Relaxed structures from a DFT study of an O vacancy near the interface of amorphous Al2O3 on amorphous InGaZn4O7

They can include metastable forms and reference structures, such as a clean host or a free molecule. Learned potentials proposed many of the starting structures, and made any amorphous part.

A periodic cell (Al104Ga22In22O309Zn88, charge +2), relaxed in HSE06:
545
Lattice="11 11 0 -11 11 0 0 0 25.5228" pbc="T T T"
Zn 3.583 4.371 0.042
Al -7.377 12.339 0.021
Al 3.628 12.345 0.026
Zn 3.577 15.389 0.028
Zn 0.559 1.342 0.158
O -2.43 7.763 0.166
Zn 0.561 12.333 0.155
O -5.475 14.871 0.156
O 5.522 14.887 0.157
O -2.436 18.759 0.173
Al -0.31 4.594 0.317
Zn 2.296 6.925 0.276
Al -0.303 15.584 0.325
Zn 2.256 17.96 0.343
Zn -0.469 7.91 0.418
Zn -5.908 8.636 0.357
Zn 5.102 8.64 0.363
Zn -0.476 18.899 0.4
Ga -4.349 11.496 0.487
Ga 6.65 11.498 0.498
In -3.423 5.834 0.648
O -3.992 9.728 0.563
O 7.007 9.729 0.571
In -3.418 16.83 0.651
O -7.797 8.836 0.763
O 3.207 8.818 0.75
O 3.002 5.61 1.414
O -4.987 7.205 1.409
O 6.022 7.203 1.421
Zn -2.375 13.302 1.389
Zn 8.623 13.305 1.396
O 3.004 16.606 1.421
O -7.035 12.855 1.68
O 3.972 12.862 1.685
O -0.564 1.558 1.805
O -0.56 12.558 1.807
O -3.231 3.981 2.045
O -3.221 14.988 2.042
O -0.133 4.485 2.099
O 0.845 7.614 2.099
In -3.257 8.453 2.099
In 7.748 8.453 2.107
O -4.117 12.357 2.093
O 6.876 12.361 2.106
O -0.128 15.476 2.111
O 0.875 18.595 2.083
In -5.266 14.186 2.24
In 5.729 14.196 2.247
Zn 4.463 6.527 2.361
Zn 4.471 17.519 2.366
Zn 1.352 5.72 2.529
O -2.354 6.588 2.545
Zn -8.631 8.889 2.59
Zn 2.356 8.883 2.562
Zn 1.371 16.698 2.558
O -2.317 17.599 2.564
Zn -0.313 10.898 2.757
Zn 10.688 10.902 2.763
O -1.471 9.357 2.955
O -9.327 10.683 3.027
O 1.68 10.681 3.025
Ga -7.939 11.96 3.03
Ga 3.066 11.96 3.023
O -1.469 20.357 2.957
Zn 0.327 2.805 3.132
Zn 0.34 13.788 3.143
O -6.127 15.866 3.274
O 4.884 15.87 3.299
Zn -0.52 7.693 3.531
Zn -0.521 18.674 3.496
In -2.085 4.828 3.624
O -7.2 7.908 3.612
O 3.785 7.918 3.601
O -4.041 9.579 3.635
O 6.956 9.586 3.634
In -2.046 15.814 3.616
O 2.171 2.44 3.777
O -6.606 11.014 3.847
O 4.397 11.011 3.846
Zn -4.69 11.633 3.838
O 2.183 13.429 3.797
Zn 6.319 11.647 3.856
O -5.443 13.532 4.337
O 1.943 5.473 4.417
Zn -5.712 8.938 4.429
Zn 5.258 8.98 4.393
O 5.537 13.532 4.364
O 1.959 16.45 4.44
In 3.427 3.869 4.578
Ga -2.358 10.001 4.595
Ga 8.64 9.994 4.602
In 3.451 14.853 4.604
O -0.806 3.414 4.659
O -0.782 14.396 4.676
Zn -5.241 5.714 4.831
O -0.715 11.158 4.77
O 10.268 11.161 4.776
Zn -5.226 16.698 4.786
O 0.935 19.386 4.832
O 0.924 8.409 4.878
O -1.066 6.34 5.016
Zn 2.595 7.313 5.049
Zn 1.081 10.365 5.044
O -1.039 17.313 5.027
Zn -9.945 10.34 5.062
Zn 2.615 18.301 5.061
O -3.424 5.007 5.285
O -3.413 15.997 5.259
O -3.328 11.416 5.356
O 7.656 11.391 5.386
O 6.361 7.352 5.509
O -4.65 7.363 5.557
In 0.358 4.854 5.694
Zn -6.748 11.453 5.735
Zn 4.242 11.479 5.724
In 0.389 15.82 5.731
O -2.086 8.653 5.83
O -2.081 19.631 5.819
Ga -2.875 6.862 5.912
Zn -1.588 12.516 5.931
Zn 9.386 12.516 5.939
Ga -2.861 17.846 5.874
O 4.629 4.631 6.037
In -4.552 14.209 6.141
O 4.624 15.637 6.076
O -5.915 9.726 6.198
O 5.045 9.721 6.195
O -8.614 11.19 6.193
O 2.385 11.184 6.229
In 6.43 14.222 6.179
In -0.224 18.948 6.545
O 1.743 3.553 6.616
In -0.248 7.988 6.59
O 1.77 14.553 6.696
O 3.234 7.693 6.834
O 3.222 18.716 6.844
Zn -4.37 10.78 6.901
Zn 6.595 10.758 6.923
Zn 1.458 1.628 6.958
O 5.351 12.433 7.038
O -5.63 12.451 7.03
Zn 1.478 12.635 7.032
Zn 5.279 8.04 7.104
O -2.812 13.461 7.129
O 8.166 13.456 7.142
Zn -5.718 8.099 7.205
O 0.518 6.159 7.397
Zn 2.796 9.572 7.442
O 0.547 17.16 7.406
Zn -8.269 9.574 7.457
O -0.33 1.464 7.606
O -0.326 12.412 7.621
O 0.73 20.403 7.581
O -2.309 6.889 7.747
O 0.804 9.322 7.704
O -2.315 17.854 7.718
Zn 4.65 5.074 7.916
Zn 4.653 16.111 7.967
Zn 2.232 6.835 8.219
O -4.77 15.024 8.164
O 6.23 15.045 8.187
Zn 2.307 17.776 8.241
Ga 1.881 3.798 8.445
Zn -1.344 2.855 8.544
O 5.582 6.717 8.472
O -5.436 6.757 8.539
O 6.746 9.614 8.487
O -4.232 9.698 8.483
Zn -1.317 13.837 8.535
Ga 1.948 14.805 8.544
Zn -6.798 12.188 8.572
Zn 4.199 12.185 8.582
Zn 0.009 21.822 8.641
Zn 0.044 10.79 8.682
Zn -4.055 13.312 8.732
Zn -3.699 16.601 8.748
Zn -3.722 5.635 8.836
Zn 6.968 13.373 8.793
Zn -0.809 5.738 8.927
O -7.191 10.309 8.924
O -8.485 13.12 8.885
O 2.523 13.088 8.926
Zn -0.75 16.718 8.927
O 3.051 5.094 9.009
O 3.866 10.263 8.98
In -2.689 8.521 9.129
In 8.371 8.491 9.062
O 3.091 16.097 9.123
O -2.225 15.476 9.324
O 0.37 4.032 9.423
O -2.242 4.459 9.357
O 0.361 15 9.419
O -1.517 10.129 9.732
O 9.463 10.12 9.701
O 2.395 7.634 9.92
O 5.658 12.425 9.935
O -5.361 12.465 9.943
O 2.374 18.706 9.875
Zn -5.321 10.259 10.1
Zn 5.682 10.329 10.07
O 8.521 13.03 10.089
O -2.506 13.059 10.066
Zn 5.629 7.53 10.157
O -0.589 7.112 10.278
O -9.874 10.947 10.258
O 1.168 10.951 10.309
O -0.558 18.109 10.267
O -3.493 7.115 10.417
Zn -5.505 7.287 10.397
O -3.482 18.11 10.39
In -8.176 9.602 10.681
In 2.803 9.567 10.691
Ga -2.466 11.388 10.821
Ga 8.505 11.351 10.814
Zn 3.063 4.932 10.962
In -8.911 12.67 10.95
In 2.147 12.665 11.027
Ga -2.608 14.697 11.033
Ga -2.614 3.676 11.114
Ga 1.034 7.264 11.071
Ga 1.087 18.249 11.067
O -6.254 8.862 11.246
Zn 3.455 16.101 11.245
O 4.71 8.64 11.298
Zn 0.293 4.385 11.385
O 7.1 10.387 11.402
O -3.875 10.457 11.403
Ga -5.617 13.531 11.397
Ga 5.39 13.482 11.408
O 6.578 14.901 11.376
O -4.446 15.026 11.398
Zn 0.379 15.392 11.378
Zn -0.249 20.953 11.392
Zn -0.252 10.001 11.453
O -7.325 14.228 11.469
O 3.683 14.166 11.513
Zn -2.066 6.984 11.747
Zn -2.024 17.983 11.701
O 3.53 11.245 11.804
O -7.569 11.325 11.799
O -1.465 4.949 11.865
O -1.455 15.926 11.862
O 1.676 5.75 12.036
O -6.074 6.156 11.959
O 1.177 8.802 12.05
O 1.185 19.806 12.033
O 0.68 2.644 12.125
O 1.682 16.758 12.064
O 9.714 11.38 12.187
O -1.249 11.486 12.173
O 0.709 13.661 12.163
O -1.611 8.693 12.657
O -1.581 19.646 12.655
Zn -4.551 5.314 12.796
O -2.541 2.644 12.903
O -2.624 13.671 12.927
Zn -6.254 7.884 12.984
Zn -3.277 9.63 13.029
Zn -4.008 15.942 13.033
Ga -0.837 1.932 13.102
Zn 4.761 8.135 13.121
Zn 7.812 9.643 13.055
O -5.434 12.645 13.108
O 5.628 12.634 13.144
Ga -0.857 13.027 13.148
Al -6.941 11.54 13.398
Al 4.132 11.529 13.409
O -3.014 6.27 13.619
Zn -0.008 8.584 13.714
O -2.899 17.285 13.689
Zn 0.047 19.6 13.698
Zn -1.363 5.284 13.819
Zn -1.185 16.365 13.805
O 3.064 7.52 13.878
O 3.028 18.552 13.894
Al 2.02 6.071 14.074
O -4.625 8.409 14.104
O 6.391 8.35 14.135
Ga 7.116 13.432 14.135
Zn 4.301 14.239 14.101
Al 2.048 17.082 14.064
Zn 1.527 2.729 14.151
O 2.747 4.44 14.235
O 0.244 6.687 14.227
O 3.162 12.638 14.245
Ga -3.916 13.204 14.169
Zn 1.549 13.686 14.155
Zn -6.697 14.225 14.158
O 2.725 15.425 14.241
O -6.773 10.017 14.342
O 4.257 9.956 14.324
O -7.866 12.671 14.264
O 6.185 15.073 14.347
O 0.268 17.699 14.266
O 0.17 1.258 14.416
O -0.422 3.776 14.405
O 0.159 12.249 14.418
O -0.473 14.732 14.401
O -4.803 14.952 14.44
O 7.232 10.663 14.634
O -3.814 10.785 14.598
O 1.243 9.635 14.829
O 1.256 20.653 14.836
Al -3.43 7.354 14.982
Al -8.132 8.939 14.96
Al 2.841 8.91 14.968
Al -3.412 18.345 15.044
Al -5.207 9.825 15.264
Al 5.819 9.799 15.307
Al -10.619 11.02 15.561
Al 0.359 11.006 15.557
O -1.93 7.818 15.839
O -3.161 12.89 15.833
O 7.803 12.905 15.785
O -1.941 18.84 15.891
O 4.346 5.676 16.034
O 1.822 6.014 15.986
O -1.293 10.406 15.96
O 9.732 10.432 15.97
Al -2.866 11.179 16.033
Al 8.154 11.203 16.008
O 4.339 16.672 16.01
O 1.85 17.015 16.011
Al -0.225 3.797 16.127
Al 0.186 6.726 16.056
Al -0.235 14.774 16.123
Al -5.101 15.761 16.12
Al 5.904 15.798 16.057
Al 0.224 17.722 16.099
Al 2.958 4.437 16.174
O -4.23 6.417 16.205
O -6.435 14.233 16.209
O 4.583 14.221 16.153
Al 2.971 15.418 16.16
O -4.209 17.374 16.236
O 1.501 3.264 16.275
O 1.496 14.25 16.263
O -0.882 5.436 16.604
O -7.799 8.433 16.599
O 3.186 8.42 16.599
O -5.665 11.179 16.578
O 5.334 11.154 16.569
O -0.87 16.427 16.597
O -4.572 8.945 16.684
O 6.395 8.898 16.717
O -3.593 4.191 16.972
Al -1.261 8.958 16.983
O -3.591 15.171 17.027
Al -1.243 19.986 16.995
O 0.345 8.199 17.07
O 0.907 11.542 17.054
O -10.082 11.555 17.061
Al 4.848 12.781 17.131
O 0.358 19.212 17.081
Al -6.16 12.785 17.17
O -1.152 2.904 17.254
O -1.14 13.897 17.275
Al 3.526 6.479 17.439
Al 3.507 17.474 17.409
Al 1.622 12.994 17.542
Al 7.968 13.567 17.534
Al 1.624 2.008 17.553
Al -2.421 5.367 17.566
Al -3.024 13.549 17.566
Al -2.409 16.357 17.579
O 7.747 11.012 17.74
Al -4.582 7.468 17.775
Al 6.432 7.45 17.814
Al 1.929 8.654 17.849
O -3.256 11.018 17.765
Al 1.948 19.662 17.846
O 3.291 12.526 17.945
O 3.074 15.714 17.939
O 3.058 4.734 17.952
Al 6.101 10.245 18.005
Al -4.907 10.258 17.997
O -7.717 12.535 17.976
O -4.823 13.351 18.235
O 6.177 13.358 18.205
O -5.973 6.553 18.421
O 5.038 6.544 18.451
O -3.215 6.61 18.547
O 2.433 7.2 18.634
O -3.201 17.596 18.571
O 2.425 18.193 18.625
O -1.506 9.436 18.674
O -1.502 20.445 18.686
O 2.226 10.043 18.844
O 1.092 2.949 18.94
O -8.775 10.043 18.854
O 1.105 13.934 18.936
Al -0.799 3.082 19.116
O -1.831 4.583 19.114
O -5.043 8.817 19.055
O 5.981 8.814 19.085
O -2.196 12.905 19.113
O 8.794 12.909 19.089
Al -0.783 14.076 19.125
O -1.807 15.583 19.13
O -5.9 11.145 19.337
Al -2.046 11.144 19.26
O 5.106 11.142 19.329
Al 8.952 11.151 19.254
Al -7.663 11.339 19.277
Al 3.342 11.342 19.261
Al 2.513 4.188 19.511
Al 2.518 15.18 19.497
Al -5.249 14.107 19.749
Al 5.747 14.106 19.727
O -4.545 4.702 20.05
O 1.138 5.299 20.076
Al -5.808 5.938 20.068
Al 5.198 5.931 20.101
O 0.739 8.414 20.141
Al -0.987 8.511 20.068
O -7.047 14.114 20.121
O 3.951 14.103 20.107
O -4.536 15.699 20.076
O 1.144 16.29 20.071
Al -0.988 19.513 20.079
Al -2.829 5.64 20.155
Al -2.811 16.632 20.169
O 0.737 19.414 20.154
Al 2.032 6.959 20.339
O -0.318 11.253 20.266
O 10.679 11.261 20.27
Al 2.033 17.956 20.334
Al -9.817 10.149 20.434
Al 1.189 10.148 20.426
O -1.677 7.011 20.461
O -1.67 18.01 20.476
O 3.574 5.581 20.645
Al -5.958 8.644 20.564
Al 5.047 8.643 20.579
O -3.239 10.801 20.563
O 7.764 10.81 20.561
O 3.577 16.576 20.632
O -8.552 11.424 20.803
O 2.455 11.423 20.793
Al -4.883 11.349 20.883
Al 6.117 11.352 20.879
O -0.469 3.034 20.952
O -7.683 8.33 20.972
O 3.318 8.335 20.976
O -0.452 14.026 20.957
O -5.138 7.161 21.177
O 5.859 7.161 21.202
O -5.088 13.073 21.167
O 5.914 13.077 21.15
Al 0.567 4.369 21.427
Al 0.581 15.363 21.427
O -1.467 9.194 21.647
Al -0.249 1.433 21.675
O -5.703 9.984 21.656
O 5.3 9.99 21.66
Al -0.244 12.423 21.676
O -1.47 20.195 21.657
Al 4.265 13.634 21.849
Al -6.736 13.631 21.86
O 2.184 3.772 22.047
O -2.629 5.56 22.02
O 2.197 14.759 22.041
O -2.619 16.553 22.033
O 1.838 6.641 22.137
O 1.842 17.634 22.134
Al -1.973 7.305 22.185
Al -2.587 10.484 22.229
Al 8.415 10.493 22.231
Al -1.968 18.299 22.2
O -10.05 10.081 22.366
O 0.956 10.078 22.357
Al 3.285 5.34 22.513
O -1.759 12.126 22.521
O 9.241 12.132 22.529
Al 3.292 16.334 22.503
Al -8.649 11.322 22.59
Al 2.359 11.322 22.58
Al -8.015 8.065 22.74
Al 2.98 8.074 22.74
O -7.038 12.148 22.78
O 3.968 12.15 22.773
O -6.285 15.085 22.824
O 4.719 15.082 22.817
O 1.071 1.622 22.938
O 1.076 12.613 22.941
O -0.217 4.83 22.959
O -3.366 7.945 22.999
O 7.638 7.932 23.016
O -4.16 11.323 22.98
O 6.841 11.33 22.981
O -0.204 15.818 22.962
Al -5.019 7.219 23.073
Al 5.978 7.22 23.09
O -6.78 6.825 23.152
O 4.212 6.834 23.169
Al -2.048 4.595 23.335
O -0.567 7.499 23.269
Al -2.032 15.583 23.339
O -0.558 18.495 23.278
Al -0.379 9.313 23.366
Al -5.931 10.556 23.381
Al 5.072 10.567 23.382
O -3.435 14.384 23.395
O 7.561 14.387 23.395
Al -0.382 20.312 23.368
O -7.739 9.842 23.478
O 3.263 9.851 23.481
Al -3.099 12.662 23.533
Al 7.9 12.668 23.54
Al 0.808 6.362 23.637
Al 0.827 17.356 23.646
Al 1.649 3.271 23.767
Al 1.654 14.269 23.766
O -2.031 9.949 23.892
O 8.966 9.951 23.898
Al -4.949 15.217 23.997
Al 6.048 15.222 23.996
O 2.287 5.101 24.092
O -5.242 8.867 24.08
O 5.762 8.873 24.084
O 2.289 16.091 24.083
O -4.456 5.883 24.206
O 1.927 7.883 24.196
O -4.467 16.88 24.22
O 1.943 18.867 24.208
Al -3.294 8.889 24.546
Al 7.705 8.891 24.551
O -7.989 13.732 24.759
O 3.015 13.733 24.76
Al -8.878 9.566 24.991
Al 2.122 9.572 24.993
O 0.391 3.172 25.082
O -1.922 4.752 25.114
O 0.302 9.551 25.077
O -5.947 11.403 25.074
O 5.055 11.408 25.079
O 0.396 14.164 25.086
O -1.916 15.745 25.119
O 0.302 20.536 25.078
O -2.984 12.473 25.255
O 8.011 12.477 25.263
O 0.357 6.16 25.413
O 0.356 17.149 25.415
O -8.822 11.316 25.488
O 2.188 11.313 25.515
